Relaxed structures: F-43m AlSb(111)B on P63mc MgTe(10-10)

4 cells of AlSb(111)B on 2 of MgTe(10-10), with [1-10] along [1-21-3]; the film is strained by +4.5% and −1.5% in the plane and −0.7% along its normal. The learned potential PET-MAD placed the film on the substrate, for up to three pairs of terminations. DFT then relaxed up to 6 Å on each side of the interface, with the rest of the substrate held and the rest of the film rigid, and the same atoms of each slab alone.

The strained slab of F-43m AlSb(111)B alone (28 Al and 28 Sb atoms), relaxed in r2SCAN+rVV10:
56
Lattice="4.5544 7.4361 0 -4.5544 7.4361 0 0 0 35.84" pbc="T T F"
Al 0.016 4.078 6.664
Sb 0.015 14.009 7.485
Sb -2.385 10.356 7.805
Sb 2.418 10.358 7.809
Sb 0.015 6.478 7.858
Al 0.016 9.127 8.351
Al 0.017 1.483 8.741
Al -2.409 5.47 8.724
Al 2.44 5.468 8.724
Sb 0.02 9.168 11.13
Sb 0.02 1.714 11.374
Sb -2.264 5.444 11.366
Sb 2.303 5.444 11.366
Al 0.02 4.259 12.16
Al -2.257 7.977 12.16
Al 2.297 7.977 12.16
Al 0.02 11.695 12.16
Sb 0.02 4.218 14.832
Sb -2.257 7.936 14.832
Sb 2.297 7.936 14.832
Sb 0.02 11.654 14.832
Al 0.02 6.738 15.695
Al -2.257 10.456 15.695
Al 2.297 10.456 15.695
Al 0.02 14.174 15.695
Sb 0.02 6.696 18.366
Sb -2.257 10.414 18.366
Sb 2.297 10.414 18.366
Sb 0.02 14.133 18.366
Al 0.02 1.781 19.23
Al -2.257 5.499 19.23
Al 2.297 5.499 19.23
Al 0.02 9.217 19.23
Sb 0.02 1.739 21.901
Sb -2.257 5.457 21.901
Sb 2.297 5.457 21.901
Sb 0.02 9.175 21.901
Al 0.02 4.259 22.764
Al -2.257 7.977 22.764
Al 2.297 7.977 22.764
Al 0.02 11.695 22.764
Sb 0.016 4.321 25.42
Sb -2.25 8.007 25.426
Sb 2.305 8.038 25.436
Sb 0.04 11.756 25.42
Al -2.25 10.557 26.206
Al 0.035 6.843 26.351
Al 2.305 10.564 26.355
Al 0.019 14.278 26.352
Sb -2.257 10.596 28.913
Al -0.15 1.874 28.996
Al 2.299 5.862 28.987
Sb -0.168 6.728 29.045
Al 0.185 9.317 29.003
Sb 2.3 10.921 29.027
Sb 0.22 14.16 29.048

The interface (28 Al, 20 Mg, 28 Sb and 20 Te atoms), relaxed in r2SCAN+rVV10:
96
Lattice="4.5544 7.4361 0 -4.5544 7.4361 0 0 0 57.6" pbc="T T F"
Te -0.002 4.424 6.603
Te -0.002 11.861 6.603
Mg 0.001 6.939 7.462
Mg 0.001 14.375 7.462
Mg -2.278 3.749 8.025
Mg 2.276 3.749 8.025
Te -2.275 8.317 8.16
Te 2.28 8.317 8.16
Te -2.277 4.636 10.73
Te 2.277 4.636 10.73
Mg -2.279 7.42 10.821
Mg 2.276 7.42 10.821
Te 0 0.947 12.075
Mg 0 3.738 12.075
Te 0 8.383 12.075
Mg 0 11.174 12.075
Mg 0 0.02 14.704
Te 0 4.665 14.704
Mg 0 7.456 14.704
Te 0 12.101 14.704
Mg -2.277 3.738 16.019
Mg 2.277 3.738 16.019
Te -2.277 8.383 16.019
Te 2.277 8.383 16.019
Te -2.277 4.665 18.648
Te 2.277 4.665 18.648
Mg -2.277 7.456 18.648
Mg 2.277 7.456 18.648
Mg 0.005 3.698 19.93
Mg 0.005 11.157 19.921
Te -0.029 0.906 20.042
Te -0.013 8.367 19.967
Te 0.16 4.633 22.538
Te 0.11 12.078 22.529
Mg -0.297 7.415 22.581
Mg -4.52 7.427 22.72
Mg -2.136 3.781 23.828
Mg -2.118 10.945 23.768
Te 2.037 8.379 23.884
Te -2.373 8.238 24.174
Sb -1.443 4.678 26.427
Sb -1.497 12.022 26.36
Sb 1.141 8.077 26.574
Al 0.863 5.541 27.471
Al -0.498 9.961 27.668
Al 0.799 12.365 27.72
Al 2.288 10.061 27.867
Sb 0.803 5.78 30.14
Sb -1.421 9.468 30.151
Sb 0.785 13.244 30.222
Sb 3.104 9.535 30.311
Al 0.867 3.257 31.04
Al -1.464 6.954 31.041
Al 3.056 6.974 31.047
Al 0.799 10.708 31.092
Sb 0.815 3.203 33.73
Sb -1.462 6.921 33.73
Sb 3.092 6.921 33.73
Sb 0.815 10.639 33.73
Al -1.462 4.4 34.594
Al -3.739 8.119 34.594
Al 0.815 8.118 34.594
Al -1.462 11.837 34.594
Sb -1.462 4.442 37.265
Sb -3.739 8.16 37.265
Sb 0.815 8.16 37.265
Sb -1.462 11.878 37.265
Al 0.815 5.64 38.128
Al -1.462 9.358 38.128
Al 3.092 9.358 38.128
Al 0.815 13.076 38.128
Sb 0.815 5.681 40.8
Sb -1.462 9.399 40.8
Sb 3.092 9.399 40.8
Sb 0.815 13.118 40.8
Al 0.815 3.161 41.663
Al -1.462 6.879 41.663
Al 3.092 6.879 41.663
Al 0.815 10.597 41.663
Sb 0.815 3.203 44.334
Sb -1.462 6.921 44.334
Sb 3.092 6.921 44.334
Sb 0.815 10.639 44.334
Al 0.808 8.107 44.946
Al -3.742 8.122 45.187
Al -1.47 11.825 45.187
Al -1.435 4.381 45.365
Sb 0.728 8.138 47.531
Sb -3.877 8.051 47.904
Sb -1.494 11.893 47.913
Al -1.555 9.285 48.009
Sb -1.246 4.248 48.22
Al 0.96 12.888 48.221
Al 1.02 5.985 49.027
Al 2.801 8.99 48.996
Sb 2.154 7.371 51.009

The strained slab of F-43m AlSb(111)B alone (28 Al and 28 Sb atoms), relaxed in r2SCAN+rVV10:
56
Lattice="4.5544 7.4361 0 -4.5544 7.4361 0 0 0 38.4" pbc="T T F"
Sb 0.8 8.194 6.905
Sb -1.427 4.646 6.953
Sb -1.528 12.083 6.953
Al 0.8 5.774 8.107
Al -0.837 9.841 8.124
Al 2.439 9.84 8.124
Al 0.8 12.564 8.129
Sb -1.498 9.461 10.689
Sb 3.102 9.46 10.689
Sb 0.801 13.245 10.71
Sb 0.801 5.76 10.754
Al 0.802 10.674 11.546
Al 0.802 3.24 11.561
Al -1.457 6.942 11.568
Al 3.059 6.942 11.567
Sb 0.801 3.178 14.238
Sb -1.476 6.896 14.238
Sb 3.079 6.896 14.238
Sb 0.801 10.614 14.238
Al -1.476 4.376 15.101
Al -3.753 8.094 15.101
Al 0.801 8.094 15.101
Al -1.476 11.812 15.101
Sb -1.476 4.418 17.772
Sb -3.753 8.136 17.772
Sb 0.801 8.136 17.772
Sb -1.476 11.854 17.772
Al 0.801 5.615 18.636
Al -1.476 9.334 18.636
Al 3.079 9.334 18.636
Al 0.801 13.052 18.636
Sb 0.801 5.657 21.307
Sb -1.476 9.375 21.307
Sb 3.079 9.375 21.307
Sb 0.801 13.093 21.307
Al 0.801 3.137 22.17
Al -1.476 6.855 22.17
Al 3.079 6.855 22.17
Al 0.801 10.573 22.17
Sb 0.801 3.178 24.842
Sb -1.476 6.896 24.842
Sb 3.079 6.896 24.842
Sb 0.801 10.614 24.842
Al 0.795 8.083 25.453
Al -3.756 8.097 25.694
Al -1.484 11.801 25.695
Al -1.449 4.357 25.872
Sb 0.714 8.113 28.038
Sb -3.891 8.027 28.411
Sb -1.507 11.868 28.42
Al -1.569 9.261 28.516
Sb -1.26 4.223 28.727
Al 0.946 12.864 28.728
Al 1.007 5.96 29.535
Al 2.787 8.965 29.504
Sb 2.14 7.346 31.516
